Relaxed structures: F-43m CuBr(110) on I-42d CdSiAs2(110)

2 cells of CuBr(110) on 1 of CdSiAs2(110), with [1-1-2] along [1-11]; the film is strained by +4.9% and −2.9% in the plane and −0.3% along its normal. The learned potential PET-MAD placed the film on the substrate, for up to three pairs of terminations. DFT then relaxed up to 6 Å on each side of the interface, with the rest of the substrate held and the rest of the film rigid, and the same atoms of each slab alone.

The interface (22 As, 24 Br, 11 Cd, 24 Cu and 11 Si atoms), relaxed in r2SCAN+rVV10:
92
Lattice="6.8707 0 0 -1.8043 6.6295 0 0 0 60.48" pbc="T T F"
As 2.677 6.015 7.595
As -0.189 2.437 8.09
Si 6.366 0.138 8.546
Cd 2.218 3.59 8.49
As -0.794 5.722 9.976
Si 5.933 3.349 10.134
Cd 1.731 6.607 10.064
As 3.702 2.596 10.394
As 0.249 2.643 12.083
Cd 0.019 0.017 12.27
Si 2.505 3.314 12.28
As 2.62 5.673 12.411
As 3.515 2.352 14.175
Si 3.435 0 14.344
Cd -0.902 3.315 14.344
As -0.618 5.935 14.513
As 2.818 5.935 16.261
Si 0 0 16.43
Cd 2.533 3.315 16.43
As 0.08 2.352 16.599
As -0.822 5.667 18.347
Cd 3.435 0 18.516
Si -0.902 3.315 18.516
As 3.72 2.62 18.685
As 0.285 2.62 20.433
Cd 0 0 20.602
Si 2.533 3.315 20.602
As 2.613 5.667 20.77
As 3.515 2.352 22.519
Si 3.435 0 22.688
Cd -0.902 3.315 22.688
As -0.618 5.935 22.856
As 2.824 5.919 24.587
Si 6.863 0.013 24.758
Cd 2.542 3.296 24.782
As 0.078 2.366 24.959
As -0.816 5.679 26.659
Si 5.953 3.333 26.876
Cd 1.657 6.549 26.852
As 3.734 2.552 27.025
Cd 6.663 0.092 28.731
Si 2.49 3.483 28.768
As 0.245 2.694 28.851
As 2.516 5.725 29.156
Br 3.274 2.495 30.831
Cu -0.279 3.826 30.782
Cu 1.268 5.924 31.049
Br -1.118 6.046 31.315
Cu 1.927 3.719 32.462
Br -0.283 2.757 33.032
Cu 6.359 0.371 33.233
Br 2.328 6.043 33.221
Br 3.067 2.813 34.858
Cu 5.354 3.554 35.031
Cu 2.875 0.442 35.099
Br -1.12 5.995 35.087
Cu 6.357 0.288 36.972
Br -0.276 2.729 36.975
Cu 2.019 3.602 36.972
Br 2.258 6.044 36.975
Cu 2.922 0.288 38.954
Br 3.16 2.729 38.957
Cu 5.455 3.602 38.954
Br -1.178 6.044 38.957
Cu 6.357 0.288 40.936
Br -0.276 2.729 40.939
Cu 2.019 3.602 40.936
Br 2.258 6.044 40.939
Cu 2.922 0.288 42.917
Br 3.16 2.729 42.92
Cu 5.455 3.602 42.917
Br -1.178 6.044 42.92
Cu 6.357 0.288 44.899
Br -0.276 2.729 44.902
Cu 2.019 3.602 44.899
Br 2.258 6.044 44.902
Cu 2.922 0.288 46.881
Br 3.16 2.729 46.884
Cu 5.455 3.602 46.881
Br -1.178 6.044 46.884
Br -0.143 2.634 48.716
Br 2.39 5.949 48.716
Cu 6.442 0.221 49.104
Cu 2.104 3.535 49.104
Br 3.479 2.571 50.814
Br -0.858 5.886 50.814
Cu 3.428 0.027 50.897
Cu -0.91 3.341 50.897
Cu 5.945 0.631 51.699
Cu 1.608 3.946 51.699
Br 0.032 2.522 52.901
Br 2.565 5.837 52.901

The strained slab of F-43m CuBr(110) alone (24 Br and 24 Cu atoms), relaxed in r2SCAN+rVV10:
48
Lattice="6.8707 0 0 -1.8043 6.6295 0 0 0 35.84" pbc="T T F"
Br 3.425 2.514 6.986
Br -0.901 5.828 6.981
Cu 2.69 0.419 8.011
Cu 5.228 3.735 7.992
Cu 0.355 0.389 8.973
Cu 2.906 3.708 8.98
Br 0.275 2.789 9.082
Br 2.818 6.108 9.084
Cu 5.471 3.485 10.646
Cu 2.954 0.153 10.66
Br 3.291 2.597 11.112
Br -1.045 5.913 11.11
Cu 6.354 0.274 12.931
Br -0.278 2.716 12.934
Cu 2.017 3.588 12.931
Br 2.255 6.03 12.934
Cu 2.919 0.274 14.913
Br 3.157 2.716 14.915
Cu 5.452 3.588 14.913
Br -1.18 6.03 14.915
Cu 6.354 0.274 16.894
Br -0.278 2.716 16.897
Cu 2.017 3.588 16.894
Br 2.255 6.03 16.897
Cu 2.919 0.274 18.876
Br 3.157 2.716 18.879
Cu 5.452 3.588 18.876
Br -1.18 6.03 18.879
Cu 6.354 0.274 20.858
Br -0.278 2.716 20.86
Cu 2.017 3.588 20.858
Br 2.255 6.03 20.86
Cu 2.919 0.274 22.839
Br 3.157 2.716 22.842
Cu 5.452 3.588 22.839
Br -1.18 6.03 22.842
Br -0.146 2.62 24.674
Br 2.387 5.935 24.674
Cu 6.439 0.207 25.062
Cu 2.102 3.522 25.062
Br 3.476 2.557 26.772
Br -0.861 5.872 26.772
Cu 3.425 0.013 26.855
Cu 5.958 3.328 26.855
Cu 5.943 0.618 27.658
Cu 1.605 3.932 27.658
Br 0.029 2.508 28.859
Br 2.562 5.823 28.859
